Relaxed structures from a DFT study of a Ge dangling bond (backed by three Ge) near the interface of GeO2 on Ge(001) (model 2)

They can include metastable forms and reference structures, such as a clean host or a free molecule. Learned potentials proposed many of the starting structures, and made any amorphous part.

A periodic cell (Ge248H7O128, charge +1), relaxed in HSE06:
383
Lattice="11.3532 11.3532 0 -11.3532 11.3532 0 -0.3471 0.6245 28.2975" pbc="T T T"
O -0.228 2.492 0.089
O 6.224 8.169 0.147
O -0.111 13.94 0.059
Ge 4.588 15.676 0.093
O -5.097 8.17 0.168
O 0.699 8.355 0.178
Ge 7.657 13.029 0.178
Ge -6.777 15.717 0.154
O 0.676 19.755 0.175
O 4.014 9.823 0.35
O -7.349 9.798 0.364
Ge -3.541 13.088 0.362
O -1.44 10.121 0.919
O 9.858 10.163 0.901
O -1.792 4.488 1.034
O -1.745 15.925 1.029
Ge -6.152 8.926 1.347
Ge 5.228 8.982 1.345
Ge 2.908 5.727 1.442
Ge 2.909 17.077 1.36
Ge 5.874 14.183 1.541
Ge -0.27 20.378 1.535
Ge -2.934 5.707 1.632
Ge -0.227 8.948 1.556
Ge -2.671 11.175 1.611
Ge 8.715 11.348 1.627
Ge -5.483 14.196 1.578
Ge -2.924 17.117 1.63
Ge 0.457 13.814 1.743
Ge 0.396 2.435 1.752
Ge -9.099 12.111 1.763
Ge 2.283 12.106 1.759
Ge 1.39 4.403 2.845
Ge 4.121 7.322 2.846
Ge 6.914 10.163 2.814
Ge 1.404 15.803 2.834
Ge 4.109 18.62 2.842
Ge -1.526 7.283 2.861
Ge -4.484 10.078 2.852
Ge -1.525 18.695 2.862
Ge -10.061 10.228 3.008
Ge 1.3 10.224 2.99
Ge -7.149 12.983 2.966
Ge -1.487 12.955 3.002
Ge 4.215 13.01 2.963
Ge -1.414 1.497 3.121
Ge 6.984 15.738 3.067
Ge -4.346 15.789 3.079
Ge -0.081 17.221 4.238
Ge -0.075 5.837 4.254
Ge -5.807 5.899 4.346
Ge -8.633 8.696 4.301
Ge -3.012 8.651 4.284
Ge 2.719 8.71 4.322
Ge 8.331 8.704 4.272
Ge -2.883 2.987 4.41
Ge 2.815 3.105 4.377
Ge 5.538 5.939 4.353
Ge -5.765 11.532 4.361
Ge 5.588 11.538 4.354
Ge -2.901 14.373 4.427
Ge 2.815 14.479 4.36
Ge -0.154 11.479 4.482
Ge -0.08 0.125 4.576
Ge 1.298 7.27 5.727
Ge 1.346 13.006 5.734
Ge 1.301 18.629 5.729
Ge 1.399 1.63 5.8
Ge -1.456 4.437 5.76
Ge 4.164 4.514 5.812
Ge -4.358 7.261 5.774
Ge 7.007 7.297 5.767
Ge -7.185 10.081 5.753
Ge -1.62 10.057 5.787
Ge 4.167 10.102 5.753
Ge 9.751 10.057 5.808
Ge -4.354 12.946 5.795
Ge 7.004 12.945 5.795
Ge -1.448 15.821 5.759
Ge 4.162 15.861 5.823
Ge 2.738 11.543 7.149
Ge -0.048 3.03 7.204
Ge -2.912 5.84 7.165
Ge 2.716 5.893 7.209
Ge -5.767 8.687 7.196
Ge -0.141 8.661 7.167
Ge 5.582 8.702 7.198
Ge -8.574 11.533 7.188
Ge -2.958 11.517 7.219
Ge 8.4 11.52 7.224
Ge -5.768 14.403 7.188
Ge -0.057 14.391 7.195
Ge 5.586 14.396 7.187
Ge -2.917 17.216 7.163
Ge 2.715 17.247 7.21
Ge -0.138 20.008 7.182
Ge 1.292 10.125 8.546
Ge -1.493 1.594 8.599
Ge -4.338 4.445 8.602
Ge 1.333 4.447 8.642
Ge -1.523 7.244 8.618
Ge -7.189 7.28 8.621
Ge 4.165 7.284 8.614
Ge -4.368 10.112 8.636
Ge 6.988 10.118 8.639
Ge -7.179 12.966 8.607
Ge -1.498 12.95 8.59
Ge 4.149 12.972 8.586
Ge -4.336 15.807 8.595
Ge 1.331 15.801 8.642
Ge -1.517 18.596 8.63
Ge 1.304 21.471 8.557
Ge -2.917 3.024 10.001
Ge -2.953 8.658 10.026
Ge 2.722 8.725 9.965
Ge -11.431 11.529 10.031
Ge -0.086 11.531 10.025
Ge -5.768 11.566 10.029
Ge 5.572 11.57 10.016
Ge -2.921 14.38 9.995
Ge -5.769 17.2 10.038
Ge 5.585 17.196 10.042
Ge -2.951 20.016 10.03
Ge 2.726 20.073 9.978
Ge -0.1 5.845 10.054
Ge -8.595 14.372 10.053
Ge 2.753 14.373 10.054
Ge -0.101 17.194 10.064
Ge 1.355 7.29 11.402
Ge -7.213 10.133 11.386
Ge -1.512 10.072 11.408
Ge 4.13 10.141 11.374
Ge -4.355 13.007 11.427
Ge 6.996 13.005 11.428
Ge 1.356 18.641 11.414
Ge -1.507 21.427 11.414
Ge -1.525 4.413 11.46
Ge -4.377 7.267 11.483
Ge -10.012 12.949 11.478
Ge 1.33 12.952 11.475
Ge -7.169 15.778 11.49
Ge -1.531 15.762 11.461
Ge 4.184 15.776 11.493
Ge -4.377 18.623 11.48
Ge -2.976 11.502 12.747
Ge -5.861 8.71 12.835
Ge -0.07 8.66 12.825
Ge 5.489 8.721 12.818
Ge 8.386 11.504 12.758
Ge -0.07 20.017 12.837
Ge -0.096 3.019 12.892
Ge -2.952 5.819 12.887
Ge 2.768 5.903 12.857
Ge -8.546 11.529 12.869
Ge 2.796 11.532 12.862
Ge -5.743 14.383 12.95
Ge -0.107 14.37 12.895
Ge -2.958 17.171 12.885
Ge 2.766 17.25 12.864
Ge 5.612 14.382 12.953
Ge -1.437 7.194 14.242
Ge 1.39 10.053 14.209
Ge -4.435 10.162 14.174
Ge 6.909 10.166 14.17
Ge -1.578 12.854 14.181
Ge 9.8 12.856 14.191
Ge -1.448 18.548 14.242
Ge 1.4 21.408 14.222
Ge 1.34 4.511 14.26
Ge 4.122 7.341 14.344
Ge 4.227 12.887 14.345
Ge 1.328 15.866 14.262
Ge -7.111 12.881 14.354
Ge -4.361 15.823 14.427
Ge 7.006 15.819 14.428
Ge 4.124 18.674 14.362
Ge -3.083 8.567 15.385
Ge -3.096 19.921 15.38
Ge -11.343 11.526 15.527
Ge -0.041 11.493 15.501
Ge -2.958 14.238 15.635
Ge 8.418 14.24 15.64
Ge 2.794 14.438 15.561
Ge -8.526 14.455 15.562
Ge -0.092 5.833 15.797
Ge -5.485 6.281 15.796
Ge 2.674 8.693 15.812
Ge 5.629 11.446 15.841
Ge -0.102 17.194 15.799
Ge -5.497 17.65 15.781
Ge 2.673 20.033 15.823
Ge -5.71 11.434 15.854
O -4.206 7.437 16.132
O -4.216 18.798 16.152
H -7.666 15.331 16.487
H 3.636 15.3 16.514
O -2.535 9.42 16.815
O 8.829 9.467 16.768
Ge -10.091 13.146 16.833
Ge 1.2 13.119 16.787
Ge -1.24 15.33 16.93
Ge -1.217 3.972 16.95
Ge -0.97 10.079 17.239
Ge -4.269 12.919 17.212
Ge 7.056 12.946 17.19
Ge -0.968 21.468 17.235
Ge 1.056 7.449 17.281
Ge -7.3 10.092 17.267
Ge 4.033 10.126 17.262
Ge 1.032 18.818 17.293
O 5.235 6.208 17.447
O 0.045 14.258 17.526
O 5.3 17.555 17.478
O 0.086 2.924 17.554
O -0.013 8.735 17.861
O -0.041 20.104 17.865
O 5.917 14.067 18.027
O -5.417 14.015 18.075
O -2.143 4.266 18.422
Ge -8.714 11.861 18.407
Ge 2.585 11.894 18.369
O -2.155 15.624 18.408
O -6.753 8.903 18.492
O 4.564 8.921 18.478
O -1.348 11.207 18.519
O 9.977 11.262 18.493
O 1.649 6.61 18.732
Ge -6.027 7.345 18.817
Ge 5.273 7.353 18.781
O 1.619 17.995 18.755
Ge 8.346 11.794 18.915
O 7.331 10.351 18.971
Ge -2.957 11.797 18.95
O -4.032 10.397 19.07
O 3.359 13.332 19.096
O -7.852 13.134 19.301
O -9.792 10.967 19.474
O 1.6 10.987 19.512
Ge 5.002 13.738 19.476
O 6.768 7.714 19.622
Ge -6.245 13.716 19.578
O -4.558 7.741 19.696
O 4.379 6.429 19.976
Ge -1.579 15.634 20.042
O 4.416 17.732 19.966
Ge -1.571 4.304 20.059
O -0.631 5.768 20.23
Ge 1.113 5.907 20.245
O 5.655 12.271 20.166
H -2.727 12.555 20.244
O -0.663 17.11 20.245
Ge 7.253 9.246 20.295
H 8.49 12.512 20.25
Ge 1.08 17.267 20.253
Ge -4.075 9.272 20.383
O -0.646 2.902 20.542
O 1.768 4.281 20.499
O -5.345 12.494 20.451
O -0.63 14.24 20.504
O 1.758 15.651 20.487
O 5.15 14.987 20.66
O -6.237 15.053 20.661
O -3.043 15.46 20.945
O -3.033 4.156 20.971
O -2.554 20.371 21.026
O -2.515 9.1 21.11
Ge -10.35 11.234 21.1
Ge 1.059 11.273 21.14
Ge 4.98 16.627 21.186
Ge -6.378 16.687 21.189
O -0.7 22.387 21.342
Ge 0.867 3.053 21.394
O -0.639 11.086 21.418
Ge 0.871 14.419 21.379
O -9.792 12.831 21.539
O 1.636 12.876 21.532
O 1.511 6.901 21.624
O 6.309 9.984 21.591
O -5.01 9.979 21.703
O 1.474 18.213 21.663
Ge 5.695 11.599 21.767
Ge -5.688 11.567 21.874
O -4.945 5.831 22.006
O -4.916 17.201 21.981
O 1.638 21.257 22.017
O 1.768 9.994 22.061
O -7.381 11.231 22.055
O -7.456 8.246 22.23
Ge -1.646 21.243 22.239
O 3.928 8.308 22.328
Ge -1.63 9.991 22.331
Ge -3.518 4.944 22.434
O 3.776 5.403 22.446
Ge -3.556 16.219 22.413
O 3.755 16.69 22.423
O 4.155 11.332 22.521
Ge 2.912 18.189 22.641
Ge 2.914 6.893 22.653
Ge -8.122 9.796 22.663
O 6.489 12.785 22.737
Ge 3.305 9.861 22.825
O -2.173 5.947 22.887
O 0.572 3.615 23.012
O 0.504 14.956 22.992
O -2.206 17.152 22.985
O -0.985 19.88 23.09
O -0.973 8.653 23.224
O 8.789 10.9 23.332
O -5.286 12.422 23.322
O -2.553 11.047 23.392
O -3.961 15.023 23.596
O 7.524 15.205 23.745
Ge -2.007 7.388 23.84
Ge -2.032 18.678 23.799
O -3.645 8 24.01
O -3.663 19.302 23.98
Ge 6.745 13.721 24.172
O -10.717 11.047 24.259
O 0.618 11.082 24.273
O 2.596 7.003 24.369
O -8.276 9.8 24.43
H -9.932 10.493 24.396
H 1.344 10.456 24.424
Ge -4.708 13.678 24.363
O 2.642 18.36 24.36
O 3.014 9.774 24.567
Ge 0.948 14.642 24.638
Ge 0.979 3.283 24.664
O 2.597 14.081 24.74
O -8.707 14.11 24.798
Ge 8.479 11.211 25.014
Ge -2.886 11.274 25.095
O 5.369 14.179 25.132
O 7.854 12.834 25.177
O -1.131 7.046 25.286
Ge -7.975 8.287 25.3
O -1.139 18.435 25.258
O 0.732 4.817 25.417
O 5.11 8.134 25.361
O -6.234 8.184 25.385
Ge 3.364 8.232 25.352
Ge -4.523 8.522 25.424
Ge 6.82 8.487 25.393
O -3.519 12.891 25.375
O -5.923 14.336 25.428
O 0.741 16.193 25.372
O -0.041 2.125 25.472
O -0.07 13.504 25.482
O 7.174 10.188 25.592
O -4.159 10.216 25.66
Ge -11.213 11.762 25.754
Ge 0.133 11.792 25.776
Ge 3.843 14.11 25.948
O -1.478 11.183 26.132
O 9.872 11.155 26.074
Ge -7.528 14.15 26.07
Ge -0.531 17.083 26.129
Ge -0.563 5.68 26.171
O -1.95 4.682 26.543
O -1.919 16.074 26.525
O -3.824 7.558 26.697
O -3.833 18.9 26.686
O 2.51 19.632 26.803
O 2.561 8.155 26.884
O -10.048 11.351 26.997
O 1.289 11.37 27.021
O -7.498 12.678 27.024
O 3.852 12.672 26.955
O 3.54 15.487 26.984
O -7.92 15.49 27.125
H 6.648 13.16 27.203
O 0.205 17.771 27.539
O 0.173 6.366 27.587
O -5.988 17.441 27.68
O 5.356 17.463 27.676
Ge 1.343 7.587 28.036
Ge -8.661 11.782 28.001
Ge 2.711 11.804 27.977
Ge 1.349 19.021 27.997
Ge -2.159 3.857 28.072
Ge -2.038 15.298 28.076
Ge -4.73 18.585 28.146
Ge -4.719 7.218 28.153

A periodic cell (Ge248H7O128, net moment 1 μB), relaxed in HSE06:
383
Lattice="11.3532 11.3532 0 -11.3532 11.3532 0 -0.3471 0.6245 28.2975" pbc="T T T"
Ge -3.718 12.984 0.035
O -0.239 2.503 0.094
O -0.201 13.885 0.073
Ge -6.775 15.683 0.131
Ge 4.583 15.682 0.11
O -5.129 8.173 0.157
O 6.233 8.176 0.158
O 0.67 8.369 0.18
Ge 7.649 13.032 0.194
O 0.665 19.739 0.182
O -7.363 9.802 0.357
O 3.999 9.807 0.351
O -1.493 10.136 0.91
O 9.849 10.157 0.908
O -1.801 4.505 1.04
O -1.786 15.87 1.03
Ge 2.906 5.709 1.42
Ge -6.141 8.968 1.353
Ge 5.216 8.969 1.351
Ge 2.91 17.069 1.402
Ge -0.271 8.994 1.545
Ge -5.467 14.149 1.516
Ge -0.284 20.364 1.543
Ge -2.941 5.724 1.646
Ge -2.659 11.325 1.573
Ge 8.706 11.341 1.635
Ge 5.866 14.185 1.555
Ge -2.94 17.074 1.634
Ge 0.404 13.802 1.742
Ge 0.39 2.438 1.756
Ge -9.103 12.113 1.767
Ge 2.258 12.115 1.762
Ge 1.38 4.413 2.842
Ge -7.232 7.289 2.842
Ge 4.119 7.293 2.842
Ge -4.45 10.16 2.805
Ge 6.903 10.155 2.819
Ge 1.388 15.775 2.835
Ge -1.536 7.311 2.862
Ge -7.148 13.006 2.947
Ge -1.541 18.669 2.854
Ge -10.069 10.224 3.004
Ge 1.289 10.225 2.997
Ge 4.203 13.003 2.964
Ge -1.422 1.497 3.123
Ge -1.44 12.87 3.073
Ge -4.377 15.735 3.053
Ge 6.977 15.746 3.074
Ge -0.087 5.85 4.246
Ge -0.088 17.208 4.237
Ge 5.546 5.91 4.342
Ge -8.637 8.697 4.303
Ge -3.028 8.694 4.261
Ge 2.717 8.7 4.305
Ge 8.326 8.69 4.267
Ge -5.776 11.537 4.345
Ge -2.889 2.99 4.412
Ge 2.808 3.108 4.368
Ge -5.809 5.914 4.353
Ge 5.579 11.535 4.356
Ge -2.894 14.343 4.398
Ge 2.806 14.467 4.369
Ge -0.106 11.48 4.542
Ge 11.268 11.477 4.574
Ge 1.295 7.271 5.724
Ge -7.19 10.092 5.746
Ge -1.462 15.799 5.746
Ge 1.294 18.624 5.723
Ge 1.394 1.635 5.795
Ge -1.462 4.446 5.757
Ge 4.158 4.51 5.81
Ge -4.352 7.286 5.763
Ge 7.001 7.28 5.761
Ge -1.612 10.055 5.792
Ge 4.161 10.093 5.751
Ge 9.744 10.051 5.801
Ge -4.357 12.943 5.784
Ge 6.997 12.945 5.793
Ge 1.378 12.991 5.777
Ge 4.157 15.863 5.817
Ge -0.053 3.033 7.199
Ge -2.917 5.854 7.159
Ge 2.712 5.893 7.206
Ge -5.772 8.695 7.189
Ge -0.145 8.656 7.172
Ge 5.581 8.693 7.189
Ge -8.58 11.536 7.184
Ge -2.96 11.518 7.213
Ge 2.762 11.539 7.176
Ge 8.395 11.517 7.218
Ge -5.77 14.398 7.181
Ge -0.058 14.387 7.193
Ge 5.581 14.399 7.186
Ge -2.916 17.204 7.156
Ge 2.71 17.246 7.207
Ge -0.144 20.005 7.177
Ge 1.294 10.122 8.55
Ge -1.499 1.595 8.592
Ge 1.328 4.447 8.64
Ge -4.342 4.453 8.594
Ge -1.523 7.242 8.623
Ge -7.192 7.283 8.613
Ge 4.161 7.282 8.613
Ge -4.37 10.115 8.632
Ge 6.983 10.114 8.633
Ge -1.502 12.949 8.588
Ge -7.183 12.968 8.604
Ge 4.162 12.969 8.601
Ge -4.341 15.804 8.591
Ge 1.326 15.8 8.639
Ge -1.522 18.591 8.624
Ge 1.297 21.473 8.552
Ge -2.923 3.028 9.993
Ge -2.955 8.662 10.025
Ge 2.721 8.723 9.968
Ge -0.087 11.532 10.024
Ge -5.771 11.568 10.026
Ge 5.578 11.568 10.022
Ge -2.923 14.38 9.992
Ge -5.773 17.199 10.036
Ge 5.579 17.2 10.038
Ge -2.955 20.013 10.025
Ge 2.722 20.074 9.972
Ge -0.085 22.884 10.026
Ge -0.102 5.843 10.057
Ge -8.599 14.373 10.052
Ge 2.751 14.374 10.052
Ge -0.103 17.193 10.06
Ge 1.352 7.29 11.404
Ge -7.218 10.137 11.38
Ge -1.514 10.076 11.409
Ge 4.133 10.138 11.378
Ge -4.358 13.009 11.426
Ge 6.993 13.008 11.424
Ge 1.352 18.642 11.406
Ge -1.513 21.427 11.41
Ge -1.532 4.412 11.457
Ge -4.38 7.271 11.479
Ge -10.021 12.952 11.475
Ge 1.329 12.953 11.475
Ge -7.174 15.78 11.49
Ge -1.533 15.762 11.457
Ge 4.177 15.78 11.491
Ge -4.38 18.623 11.479
Ge -5.862 8.717 12.829
Ge -0.072 8.662 12.826
Ge 5.49 8.719 12.825
Ge -2.976 11.508 12.75
Ge 8.377 11.508 12.75
Ge -0.073 20.014 12.829
Ge -0.104 3.022 12.892
Ge -2.957 5.821 12.883
Ge 2.762 5.904 12.859
Ge -8.554 11.53 12.863
Ge 2.796 11.532 12.861
Ge -5.746 14.385 12.947
Ge -0.107 14.374 12.894
Ge 5.607 14.385 12.948
Ge -2.959 17.172 12.882
Ge 2.761 17.255 12.863
Ge -1.443 7.196 14.239
Ge 1.39 10.054 14.211
Ge -4.438 10.167 14.174
Ge 6.913 10.168 14.174
Ge -1.577 12.862 14.184
Ge 9.78 12.863 14.183
Ge -1.447 18.547 14.239
Ge 1.392 21.406 14.213
Ge 1.329 4.517 14.262
Ge 4.117 7.338 14.35
Ge -7.122 12.886 14.346
Ge 4.228 12.887 14.344
Ge 1.323 15.871 14.265
Ge -4.36 15.825 14.423
Ge 6.995 15.825 14.422
Ge 4.119 18.687 14.354
Ge -3.085 8.569 15.383
Ge -3.09 19.921 15.382
Ge -0.036 11.501 15.5
Ge -0.027 22.861 15.502
Ge -2.953 14.25 15.64
Ge 8.403 14.251 15.638
Ge -8.548 14.446 15.557
Ge 2.798 14.443 15.557
Ge -0.101 5.844 15.805
Ge -5.493 6.292 15.785
Ge 2.673 8.694 15.819
Ge -5.72 11.443 15.845
Ge 5.628 11.445 15.843
Ge -0.107 17.198 15.809
Ge -5.498 17.646 15.78
Ge 2.672 20.044 15.821
O -4.212 7.443 16.135
O -4.219 18.798 16.139
H -7.703 15.308 16.508
H 3.642 15.304 16.51
O -2.52 9.416 16.808
O 8.838 9.418 16.8
Ge -10.136 13.131 16.791
Ge 1.205 13.126 16.783
Ge -1.236 3.984 16.95
Ge -1.243 15.337 16.955
Ge -0.967 10.095 17.242
Ge -4.289 12.939 17.195
Ge 7.058 12.945 17.19
Ge -0.966 21.455 17.238
Ge 1.051 7.461 17.294
Ge -7.308 10.115 17.267
Ge 4.04 10.12 17.27
Ge 1.045 18.816 17.297
O 0.062 2.918 17.527
O 5.258 6.207 17.454
O 0.055 14.268 17.524
O 5.276 17.563 17.464
O -0.005 8.758 17.877
O -0.007 20.117 17.878
O -5.428 14.057 18.039
O 5.922 14.064 18.035
O -2.134 4.271 18.443
Ge -8.75 11.891 18.37
Ge 2.59 11.898 18.366
O -6.771 8.914 18.487
O 4.573 8.912 18.485
O -1.36 11.245 18.502
O 9.988 11.256 18.494
O -2.14 15.612 18.452
O 1.648 6.621 18.744
O 1.637 17.978 18.748
Ge -6.043 7.355 18.8
Ge 5.299 7.351 18.789
Ge -2.984 11.8 18.925
Ge 8.36 11.8 18.912
O -4.008 10.365 19.009
O 7.341 10.36 18.981
O -7.965 13.298 19.141
O 3.36 13.334 19.099
O -9.755 10.992 19.498
O 1.597 11.004 19.509
Ge -6.325 13.734 19.5
Ge 5.004 13.736 19.483
O 6.791 7.726 19.632
O -4.56 7.738 19.658
O 4.412 6.4 19.97
O 4.412 17.751 19.966
Ge -1.528 4.267 20.069
Ge -1.529 15.607 20.077
O -5.618 12.312 20.225
O 5.65 12.268 20.177
H -2.815 12.536 20.247
H 8.509 12.521 20.246
O -0.603 5.74 20.263
Ge 1.14 5.908 20.263
Ge -4.069 9.267 20.34
Ge 7.282 9.256 20.308
O -0.611 17.085 20.269
Ge 1.13 17.262 20.265
O -0.563 2.871 20.486
O 1.82 4.295 20.525
O -0.552 14.216 20.484
O 1.82 15.653 20.525
O -6.2 15.005 20.66
O 5.15 14.996 20.654
O -2.957 4.062 21.024
O -2.952 15.389 21.04
O -2.514 20.409 21.032
O -2.514 9.083 21.075
Ge -10.287 11.255 21.133
Ge 1.076 11.268 21.147
Ge 5.008 16.642 21.17
Ge -6.337 16.65 21.175
Ge 0.915 3.055 21.396
O -0.622 11.061 21.406
Ge 0.921 14.412 21.398
O -0.633 22.397 21.378
O 1.556 6.895 21.638
O -5.02 9.995 21.636
O 6.334 9.988 21.602
O -9.707 12.849 21.561
O 1.667 12.86 21.569
O 1.546 18.244 21.644
Ge -5.653 11.603 21.809
Ge 5.703 11.597 21.779
O -4.873 5.834 21.914
O -4.859 17.18 21.918
O -9.588 9.953 22.032
O 1.792 9.975 22.043
O -7.396 8.29 22.317
O 3.963 8.297 22.335
Ge -1.617 9.954 22.301
Ge -1.619 21.273 22.262
Ge -3.494 4.918 22.43
O 3.835 5.386 22.45
Ge -3.493 16.249 22.444
O 3.826 16.73 22.444
O -7.235 11.317 22.458
O 4.17 11.316 22.54
Ge 2.965 6.872 22.662
O 6.485 12.798 22.74
Ge 2.962 18.219 22.658
Ge -8.051 9.835 22.799
Ge 3.318 9.843 22.831
O -2.154 5.914 22.904
O -4.916 12.745 22.868
O -2.149 17.237 22.927
O 0.532 3.605 23
O 0.522 14.962 22.999
O -0.963 19.93 23.145
O -0.966 8.608 23.185
O 8.793 10.938 23.326
O -2.547 10.989 23.365
Ge -2.007 7.368 23.84
O -3.894 15.212 23.771
O 7.463 15.233 23.759
Ge -2.002 18.708 23.834
O -3.649 7.966 24.009
O -3.644 19.309 24.003
Ge 6.723 13.727 24.184
O 0.613 11.045 24.273
O -10.728 11.052 24.263
Ge -4.646 13.734 24.263
O 2.635 6.973 24.375
H 1.347 10.431 24.434
H -9.983 10.451 24.424
O 2.642 18.332 24.373
O -8.332 9.761 24.542
O 3.004 9.752 24.566
Ge 0.936 3.281 24.657
Ge 0.93 14.639 24.656
O -8.764 14.084 24.779
O 2.578 14.075 24.767
Ge 8.468 11.226 25.014
Ge -2.891 11.247 25.056
O 5.345 14.162 25.144
O 7.849 12.851 25.178
O -5.995 14.224 25.237
O -1.14 7.058 25.298
O -3.533 12.862 25.284
O -1.125 18.425 25.292
O 0.701 4.819 25.404
O -6.238 8.149 25.377
O 5.113 8.145 25.367
Ge -7.984 8.232 25.357
Ge 3.366 8.219 25.367
Ge -4.529 8.5 25.421
Ge 6.823 8.494 25.41
O 0.712 16.176 25.407
O -0.091 2.124 25.459
O -0.098 13.478 25.454
O -4.193 10.208 25.599
O 7.16 10.203 25.579
Ge -11.233 11.767 25.758
Ge 0.12 11.772 25.767
Ge -7.542 14.122 26.012
Ge 3.825 14.104 25.973
O 9.855 11.15 26.077
O -1.496 11.162 26.109
Ge -0.577 5.687 26.183
Ge -0.566 17.053 26.18
O -1.954 16.058 26.546
O -1.966 4.69 26.553
O -3.826 7.568 26.712
O -3.834 18.914 26.704
O 2.534 8.162 26.88
O 2.527 19.542 26.866
O -10.077 11.361 27.008
O 1.278 11.368 27.015
O -7.521 12.671 26.995
O 3.838 12.666 26.975
O -7.87 15.496 27.04
O 3.534 15.489 27.001
H 6.641 13.169 27.216
O 0.17 6.368 27.593
O 0.18 17.737 27.588
O -6.015 17.465 27.686
O 5.361 17.455 27.683
Ge -8.672 11.788 27.999
Ge 2.692 11.793 27.992
Ge 1.325 18.981 28.047
Ge -2.172 3.867 28.086
Ge 1.324 7.605 28.053
Ge -2.154 15.223 28.078
Ge -4.73 7.229 28.167
Ge -4.737 18.579 28.16
